Relaxed structures from a DFT study of one Ti atom on free-standing monolayer 1H-WSe2 with a vacancy of one W and three of its Se neighbours (cut from the upper face)

They can include metastable forms and reference structures, such as a clean host or a free molecule. Learned potentials proposed many of the starting structures, and made any amorphous part.

A slab (Se51TiW26), relaxed in r2SCAN+rVV10:
78
Lattice="14.8463 8.5715 0 -14.8463 8.5715 0 0 0 17" pbc="T T F"
Ti -1.312 1.118 6.244
Se -1.774 15.999 6.833
Se 9.772 7.582 7.134
Se 11.427 10.483 7.138
Se -1.635 4.793 7.211
Se -3.324 13.246 7.195
Se 1.698 4.737 7.3
Se 4.929 4.739 7.346
Se -4.965 4.782 7.336
Se -3.301 7.622 7.326
Se 0.021 7.63 7.325
Se 3.306 7.631 7.339
Se 6.56 7.625 7.307
Se -11.524 10.395 7.348
Se -4.957 10.44 7.317
Se -1.619 10.486 7.305
Se 1.669 10.506 7.332
Se 8.205 10.505 7.314
Se -6.661 13.28 7.263
Se 0.071 13.419 7.305
Se -8.272 4.789 7.395
Se -9.956 7.611 7.403
Se -6.617 7.607 7.367
Se -8.263 10.445 7.356
Se 4.942 10.508 7.356
Se 3.299 13.404 7.362
Se 0.19 1.481 8.039
W 11.54 8.375 8.661
W -1.646 2.883 8.795
W -4.965 14.272 8.842
W -1.765 14.375 8.775
W 0.019 5.675 8.95
W 8.263 8.562 8.927
W -3.294 11.432 8.946
W 9.917 11.4 8.941
W 1.8 2.936 9.023
W -6.585 5.71 9.036
W -3.258 5.692 8.971
W 3.292 5.729 9.014
W 6.599 5.714 8.967
W -8.251 8.56 9.04
W -4.944 8.562 9.008
W -1.645 8.583 8.976
W 1.662 8.595 8.997
W 4.953 8.586 9.004
W -9.896 11.413 9.029
W -6.594 11.418 8.981
W 6.601 11.432 9.025
W 0.006 11.473 8.966
W 3.295 11.463 9.016
W 1.685 14.354 9.048
W -11.551 8.594 9.104
W 4.918 14.301 9.068
Se 1.218 16.43 10.145
Se 11.747 10.236 10.409
Se 10.029 7.587 10.497
Se -3.29 13.44 10.536
Se -0.148 13.501 10.546
Se -1.595 4.644 10.585
Se -4.887 4.698 10.646
Se 8.289 4.785 10.595
Se -3.27 7.595 10.647
Se -0.001 7.6 10.623
Se 6.644 7.622 10.632
Se 8.312 10.444 10.633
Se -4.92 10.498 10.646
Se -1.639 10.511 10.629
Se -8.239 4.756 10.707
Se 1.627 4.787 10.695
Se 4.97 4.779 10.664
Se -9.922 7.649 10.737
Se -6.577 7.615 10.7
Se 3.304 7.641 10.672
Se -8.222 10.489 10.681
Se 1.621 10.516 10.66
Se 4.947 10.485 10.684
Se 3.227 13.356 10.718
Se 3.285 1.927 10.756

A slab (Se51TiW26), relaxed in r2SCAN+rVV10:
78
Lattice="14.8463 8.5715 0 -14.8463 8.5715 0 0 0 17" pbc="T T F"
Ti 13.219 9.147 6.246
Se 0.101 2.108 6.831
Se -3.368 2.007 7.134
Se -1.683 4.89 7.132
Se 1.711 4.828 7.193
Se 9.876 7.593 7.209
Se 4.953 4.732 7.303
Se -4.998 4.787 7.311
Se 3.324 7.645 7.315
Se 6.593 7.62 7.324
Se -3.326 7.651 7.304
Se 0.013 7.701 7.261
Se -11.588 10.372 7.303
Se -8.266 10.446 7.33
Se -4.959 10.466 7.337
Se -1.641 10.506 7.344
Se 8.22 10.482 7.334
Se -6.599 13.311 7.324
Se -3.256 13.305 7.298
Se 0.08 13.355 7.346
Se -9.961 7.585 7.36
Se -6.632 7.611 7.353
Se 1.667 10.506 7.354
Se 4.948 10.499 7.365
Se 6.561 13.342 7.393
Se 3.275 13.389 7.401
Se -1.19 16.238 8.04
W -1.487 2.962 8.658
W 1.512 2.914 8.773
W 0.002 5.736 8.84
W 11.524 8.559 8.792
W -4.917 2.856 8.938
W -3.286 5.708 8.925
W 3.296 5.709 8.944
W -4.907 14.291 8.948
W -6.602 5.712 9.023
W 6.589 5.706 8.974
W -11.591 8.507 9.046
W 8.286 8.548 8.968
W -8.282 8.559 9.014
W -4.962 8.562 9.002
W -1.651 8.573 8.965
W 1.659 8.574 8.979
W 4.958 8.574 9.006
W -9.935 11.402 8.964
W -6.615 11.408 8.995
W -3.317 11.428 9.011
W 0.012 11.437 9.028
W 3.306 11.438 9.038
W 6.607 11.421 9.034
W -1.644 14.115 9.022
W -9.928 5.735 9.066
W 1.627 14.279 9.102
Se -13.62 7.873 10.146
Se -2.995 1.854 10.407
Se 3.078 1.95 10.544
Se -1.559 4.665 10.495
Se 1.559 4.702 10.534
Se -4.891 4.724 10.63
Se 4.922 4.736 10.627
Se 8.263 4.774 10.62
Se -3.281 7.579 10.63
Se -0.002 7.572 10.593
Se 3.292 7.584 10.644
Se 6.632 7.608 10.645
Se 10.025 7.632 10.583
Se 8.332 10.456 10.643
Se -8.24 4.758 10.705
Se -6.609 7.618 10.681
Se -9.955 7.671 10.716
Se 1.649 10.448 10.679
Se -8.299 10.483 10.658
Se -4.968 10.462 10.67
Se -1.657 10.451 10.662
Se 4.961 10.461 10.698
Se -3.334 13.341 10.694
Se 3.26 13.34 10.735
Se -0.028 13.335 10.754

A slab (Se51TiW26), relaxed in r2SCAN+rVV10:
78
Lattice="14.8463 8.5715 0 -14.8463 8.5715 0 0 0 17" pbc="T T F"
Se 0.055 1.912 6.656
Se -3.282 1.905 6.858
Se 4.949 4.747 6.944
Se -1.666 4.762 6.862
Se 1.68 4.752 6.877
Se 0.003 7.635 6.928
Se 9.903 7.631 6.876
Se -11.585 10.403 6.945
Se -6.595 13.325 6.948
Se -3.266 13.31 6.903
Se -1.5 16.182 6.917
Se -4.971 4.745 6.975
Se -10.005 7.617 7.008
Se -6.635 7.605 6.994
Se -3.318 7.612 6.954
Se 3.309 7.628 6.956
Se 6.602 7.633 6.959
Se -8.266 10.457 6.968
Se -4.955 10.461 6.966
Se -1.64 10.486 6.956
Se 1.655 10.495 6.969
Se 4.945 10.504 6.993
Se 8.257 10.495 6.983
Se 0.059 13.384 6.96
Se 3.255 13.406 7.011
Se 6.557 13.352 7.022
W -1.521 2.801 8.436
Ti -0.033 0.303 8.472
W 1.543 2.831 8.487
W 0.002 5.678 8.539
W 11.616 8.533 8.465
W -1.665 14.295 8.545
W -4.883 2.826 8.615
W 4.919 2.849 8.612
W -3.288 5.685 8.599
W 3.292 5.697 8.597
W 6.599 5.715 8.608
W -4.957 8.56 8.636
W -1.654 8.563 8.607
W 1.648 8.57 8.615
W 4.951 8.575 8.635
W 8.285 8.565 8.612
W -6.604 11.422 8.622
W -3.297 11.439 8.618
W -0.002 11.443 8.627
W -4.902 14.307 8.571
W -6.605 5.704 8.662
W -11.665 8.555 8.673
W -8.296 8.569 8.651
W 6.602 11.43 8.664
W 3.281 11.456 8.652
W 4.889 14.316 8.688
W 1.621 14.352 8.691
Se -3.036 1.776 10.18
Se 3.16 1.932 10.241
Se -1.586 4.636 10.19
Se 1.588 4.678 10.213
Se -0.006 7.566 10.245
Se 10.023 7.636 10.219
Se 1.361 16.334 10.215
Se -4.904 4.722 10.291
Se 4.939 4.756 10.271
Se 8.281 4.786 10.253
Se -6.616 7.622 10.311
Se -3.285 7.584 10.277
Se 3.287 7.594 10.279
Se 6.627 7.616 10.28
Se -9.989 7.676 10.335
Se -8.279 10.49 10.291
Se -4.947 10.481 10.288
Se -1.652 10.468 10.28
Se 1.628 10.471 10.295
Se 4.939 10.474 10.313
Se 8.309 10.459 10.291
Se 6.581 13.339 10.331
Se -3.277 13.388 10.257
Se -0.071 13.395 10.283
Se 3.22 13.358 10.344

A slab (Se51TiW26, net moment 4 μB), relaxed in r2SCAN+rVV10:
78
Lattice="14.8463 8.5715 0 -14.8463 8.5715 0 0 0 17" pbc="T T F"
Se -4.965 4.746 6.704
Se -1.669 4.682 6.656
Se 1.652 4.655 6.664
Se 4.944 4.729 6.709
Se -6.627 7.623 6.721
Se -3.307 7.613 6.686
Se -0.005 7.603 6.669
Se 3.292 7.603 6.689
Se 6.602 7.619 6.712
Se 9.955 7.612 6.743
Se 11.564 10.385 6.716
Se -8.259 10.472 6.729
Se -4.938 10.504 6.72
Se -1.634 10.539 6.709
Se 1.636 10.536 6.709
Se 4.925 10.507 6.722
Se 8.239 10.48 6.72
Se -6.562 13.351 6.747
Se -0.021 1.584 6.785
Se -10.001 7.609 6.787
Se -11.594 10.344 6.758
Se -3.223 13.435 6.781
Se 6.549 13.356 6.755
Se 3.221 13.453 6.81
Se 0.019 13.628 6.821
W -1.608 2.799 8.309
W 1.576 2.765 8.326
W -0.005 5.648 8.311
W -3.286 5.686 8.348
W 3.272 5.676 8.349
W -1.647 8.575 8.335
W 1.637 8.572 8.337
W -4.938 2.849 8.372
W -6.602 5.715 8.384
W 6.589 5.714 8.378
W 9.938 5.746 8.429
W -8.268 8.576 8.403
W -4.946 8.573 8.365
W 4.934 8.571 8.364
W 8.257 8.569 8.382
W -9.921 11.408 8.388
W -6.598 11.43 8.392
W 6.588 11.43 8.393
W -3.287 11.464 8.388
W 0.005 11.503 8.385
W 3.278 11.454 8.4
W -9.929 5.735 8.461
W -11.623 8.494 8.512
W 11.547 8.556 8.454
W -1.649 14.365 8.535
Ti 0.245 16.964 8.529
W 1.665 14.426 8.564
Se -3.227 1.932 10.04
Se -1.609 4.688 9.988
Se 1.593 4.671 9.991
Se -4.931 4.758 10.031
Se 4.922 4.757 10.032
Se -6.587 7.625 10.044
Se -3.278 7.603 10.006
Se -0.006 7.575 9.977
Se 3.267 7.595 10.006
Se 6.582 7.623 10.034
Se -4.936 10.473 10.041
Se -1.629 10.475 10.017
Se 1.623 10.466 10.024
Se 4.932 10.464 10.046
Se 8.26 10.48 10.044
Se 3.216 1.91 10.054
Se -8.234 4.757 10.072
Se 8.242 4.77 10.052
Se -9.892 7.651 10.123
Se 9.893 7.661 10.097
Se 13.263 7.755 10.082
Se -8.262 10.485 10.056
Se -3.287 13.333 10.124
Se 0.008 13.349 10.142
Se 3.291 13.32 10.138
Se -13.163 7.664 10.344

A slab (Se51TiW26, net moment 2 μB), relaxed in r2SCAN+rVV10:
78
Lattice="14.8463 8.5715 0 -14.8463 8.5715 0 0 0 17" pbc="T T F"
Se 0.042 1.813 6.722
Se -3.299 1.904 6.73
Se -1.662 4.805 6.741
Se 9.854 7.609 6.741
Se -1.549 16.199 6.722
Se 1.664 4.733 6.818
Se 0.003 7.647 6.845
Se -6.622 13.316 6.845
Se -3.267 13.335 6.819
Se -4.967 4.741 6.888
Se 4.931 4.743 6.865
Se -8.28 4.78 6.946
Se -9.96 7.611 6.92
Se -6.617 7.606 6.907
Se -3.316 7.63 6.862
Se 3.297 7.623 6.873
Se 6.581 7.627 6.862
Se -11.599 10.409 6.882
Se -8.273 10.458 6.891
Se -4.953 10.475 6.873
Se -1.642 10.501 6.865
Se 1.653 10.506 6.891
Se 4.951 10.499 6.907
Se 8.257 10.502 6.888
Se 0.032 13.412 6.883
Se 3.275 13.391 6.92
W -1.564 2.863 8.324
W 11.585 8.494 8.324
W -4.865 2.808 8.516
W 1.547 2.841 8.461
W 4.912 2.851 8.54
W -3.283 5.697 8.502
W -0.012 5.69 8.459
W 3.28 5.697 8.524
W 6.588 5.713 8.517
W 9.913 5.736 8.459
W -4.951 8.575 8.547
W -1.654 8.581 8.517
W 1.645 8.578 8.533
W 4.945 8.571 8.547
W 8.271 8.566 8.502
W -6.607 11.429 8.533
W -3.294 11.453 8.524
W -0.014 11.463 8.541
W -1.687 14.383 8.461
Ti -0.511 0.295 8.606
W -9.949 5.744 8.609
W -6.59 5.705 8.579
W -11.549 8.578 8.618
W -8.27 8.562 8.568
W 6.61 11.425 8.579
W 3.296 11.452 8.568
W 1.643 14.283 8.618
Se -13.485 7.785 9.861
Se -2.971 1.715 10.076
Se -1.605 4.659 10.105
Se 10.008 7.632 10.105
Se 3.176 1.952 10.194
Se -4.887 4.707 10.195
Se 1.571 4.707 10.15
Se -8.249 4.762 10.246
Se 4.937 4.763 10.193
Se 8.272 4.79 10.161
Se -6.589 7.622 10.229
Se -3.283 7.595 10.185
Se -0.013 7.583 10.161
Se 3.282 7.601 10.198
Se 6.627 7.617 10.185
Se 8.326 10.45 10.195
Se -8.268 10.494 10.207
Se -4.942 10.499 10.198
Se -1.657 10.485 10.193
Se 1.624 10.484 10.207
Se 4.95 10.466 10.229
Se -3.291 13.428 10.15
Se -0.103 13.416 10.194
Se -9.928 7.669 10.278
Se 3.241 13.334 10.278

A slab (Se51TiW26), relaxed in r2SCAN+rVV10:
78
Lattice="14.8463 8.5715 0 -14.8463 8.5715 0 0 0 17" pbc="T T F"
Se -0.009 1.887 6.688
Se 13.206 7.635 6.685
Se -13.231 7.639 6.811
Se -3.292 1.9 6.87
Se 3.275 1.892 6.866
Se -1.669 4.771 6.888
Se 1.653 4.79 6.873
Se -9.845 7.61 6.867
Se 9.88 7.631 6.889
Se -3.321 13.317 6.874
Se 3.332 13.292 6.868
Se -0.002 13.361 6.867
Se -8.213 4.741 6.975
Se -4.936 4.744 6.987
Se 4.933 4.737 6.985
Se 8.216 4.747 6.974
Se -6.581 7.617 6.997
Se -3.297 7.631 6.993
Se 3.296 7.623 6.994
Se 6.589 7.611 6.993
Se -0.003 7.654 6.974
Se -8.274 10.478 6.988
Se -4.954 10.477 6.994
Se -1.636 10.502 6.984
Se 1.634 10.497 6.988
Se 4.959 10.462 6.996
Se 8.27 10.474 6.987
W 1.516 2.837 8.43
W -11.566 8.472 8.442
Ti 14.721 8.638 8.397
W -1.698 14.412 8.431
W 1.724 14.354 8.444
W -1.538 2.803 8.452
W 11.651 8.501 8.453
W -4.883 2.819 8.626
W 4.867 2.811 8.619
W -9.922 5.728 8.574
W -3.277 5.695 8.63
W -0.007 5.682 8.571
W 3.267 5.679 8.627
W 9.922 5.736 8.571
W -8.279 8.559 8.63
W 8.276 8.561 8.63
W -3.286 11.473 8.626
W -0.002 11.522 8.619
W 3.294 11.461 8.63
W -6.58 5.704 8.652
W 6.579 5.702 8.651
W -4.942 8.578 8.666
W -1.649 8.594 8.651
W 1.647 8.588 8.651
W 4.947 8.562 8.666
W -6.615 11.423 8.651
W 6.616 11.417 8.652
Se -3.032 1.751 10.18
Se -1.588 4.631 10.219
Se 1.573 4.634 10.22
Se -10.01 7.612 10.236
Se 10.041 7.631 10.219
Se -11.858 10.293 10.159
Se 3.248 13.433 10.236
Se -3.226 13.464 10.219
Se 0.004 13.694 10.16
Se -4.905 4.72 10.303
Se 4.898 4.708 10.298
Se -8.276 4.777 10.283
Se 8.28 4.783 10.283
Se -6.618 7.619 10.312
Se -3.28 7.601 10.315
Se -0.003 7.581 10.282
Se 3.278 7.588 10.311
Se 6.623 7.611 10.315
Se -8.314 10.463 10.297
Se -4.933 10.51 10.311
Se -1.63 10.547 10.298
Se 1.627 10.539 10.297
Se 4.939 10.493 10.312
Se 8.307 10.459 10.303

A slab (Se51TiW26, net moment 4 μB), relaxed in r2SCAN+rVV10:
78
Lattice="14.8463 8.5715 0 -14.8463 8.5715 0 0 0 17" pbc="T T F"
Se 0.062 1.815 6.724
Se 11.562 10.463 6.744
Se -1.544 16.177 6.723
Se 1.684 4.735 6.775
Se 4.945 4.739 6.836
Se -1.66 4.761 6.751
Se -3.317 7.607 6.845
Se 0.007 7.624 6.826
Se 3.309 7.626 6.848
Se 6.597 7.635 6.845
Se 9.891 7.623 6.751
Se -11.576 10.379 6.848
Se -4.953 10.459 6.848
Se -1.635 10.486 6.836
Se -6.602 13.32 6.826
Se -3.262 13.312 6.775
Se 0.066 13.402 6.848
Se -4.967 4.739 6.868
Se -10.019 7.614 6.911
Se -6.64 7.602 6.883
Se -8.267 10.452 6.857
Se 1.658 10.5 6.857
Se 4.94 10.515 6.883
Se 8.256 10.498 6.867
Se 3.24 13.436 6.911
Se 6.556 13.354 6.914
W -1.567 2.825 8.333
W 11.614 8.509 8.334
W 1.598 2.837 8.405
W 0.007 5.663 8.443
W -4.904 14.3 8.444
W -1.661 14.337 8.405
Ti 0.065 17.101 8.389
W -3.278 5.678 8.494
W 3.29 5.696 8.493
W 6.599 5.715 8.492
W -8.294 8.569 8.546
W -4.959 8.559 8.522
W -1.653 8.565 8.492
W 1.651 8.573 8.506
W 4.951 8.581 8.522
W 8.286 8.566 8.494
W -9.918 11.413 8.51
W -6.602 11.421 8.506
W -3.29 11.44 8.493
W 0 11.449 8.51
W 9.966 11.385 8.501
W 3.275 11.465 8.546
W -6.602 5.703 8.553
W -11.702 8.522 8.577
W 6.603 11.432 8.553
W 4.893 14.315 8.587
W 1.611 14.44 8.577
Se 3.19 1.91 10.147
Se -1.594 4.645 10.095
Se 1.606 4.689 10.121
Se 8.286 4.785 10.134
Se -0.004 7.569 10.134
Se 10.023 7.624 10.095
Se 11.817 10.316 10.071
Se -3.261 13.402 10.121
Se -0.063 13.421 10.147
Se -4.902 4.712 10.178
Se 4.946 4.757 10.161
Se -6.612 7.621 10.202
Se -3.286 7.587 10.163
Se 3.292 7.601 10.169
Se 6.63 7.618 10.163
Se -9.989 7.672 10.228
Se -8.266 10.489 10.183
Se -4.94 10.487 10.169
Se -1.649 10.476 10.161
Se 1.626 10.48 10.183
Se 4.937 10.482 10.202
Se 8.311 10.455 10.178
Se 6.587 13.336 10.224
Se 3.204 13.381 10.228
Se 1.407 16.328 10.277

A slab (Se51TiW26, net moment 2 μB), relaxed in r2SCAN+rVV10:
78
Lattice="14.8463 8.5715 0 -14.8463 8.5715 0 0 0 17" pbc="T T F"
Se 0.011 1.964 6.603
Se 1.644 4.916 6.6
Se -1.689 4.824 6.689
Se -4.948 4.693 6.843
Se 4.873 4.677 6.821
Se 9.828 7.549 6.764
Se -3.331 7.625 6.813
Se 6.55 7.594 6.832
Se -0.031 7.729 6.762
Se 3.283 7.684 6.793
Se 11.62 10.323 6.835
Se -5.008 10.451 6.849
Se -1.673 10.567 6.825
Se 1.617 10.595 6.84
Se -6.673 13.277 6.845
Se -3.36 13.338 6.782
Se -9.876 7.496 6.877
Se -6.615 7.568 6.878
Se -11.736 10.208 6.928
Se -8.344 10.398 6.877
Se 8.255 10.438 6.852
Se 4.936 10.514 6.863
Se 6.606 13.297 6.917
Se 3.309 13.431 6.919
Se 0.028 13.617 6.999
W -1.496 2.966 8.297
W 1.5 3.159 8.318
W 3.228 5.744 8.429
W -0.016 5.766 8.369
Ti 1.107 0.639 8.495
W 4.815 2.781 8.5
W -6.556 5.663 8.545
W -3.274 5.683 8.461
W 6.515 5.675 8.486
W 9.847 5.687 8.502
Se 13.781 7.963 8.522
W 11.418 8.29 8.47
W -4.958 8.543 8.509
W 8.232 8.514 8.501
W -1.682 8.622 8.455
W 1.625 8.636 8.454
W 4.917 8.58 8.491
W 9.945 11.349 8.487
W -6.675 11.378 8.516
W -3.357 11.448 8.501
W 6.624 11.378 8.544
W -0.046 11.514 8.513
W 3.284 11.468 8.539
W -1.958 14.322 8.536
W -8.258 8.497 8.571
W 4.986 14.247 8.631
W -11.36 8.29 8.682
W 1.825 14.367 8.703
Se -3.049 1.794 10.003
Se 2.972 1.875 10.07
Se -1.562 4.721 10.08
Se 4.831 4.72 10.123
Se 1.553 4.842 10.122
Se -3.273 7.592 10.136
Se -0.029 7.645 10.082
Se 3.244 7.632 10.121
Se -1.679 10.505 10.148
Se -4.864 4.677 10.16
Se 8.159 4.727 10.158
Se -6.551 7.575 10.206
Se 6.543 7.583 10.152
Se 9.865 7.568 10.223
Se -4.995 10.45 10.169
Se 4.937 10.448 10.187
Se 8.311 10.414 10.175
Se -8.361 10.455 10.18
Se 1.589 10.513 10.156
Se -3.395 13.312 10.24
Se 6.679 13.254 10.238
Se -0.093 13.475 10.165
Se 3.335 13.269 10.312
Se -9.767 7.538 10.4
Se -13.139 7.602 10.395
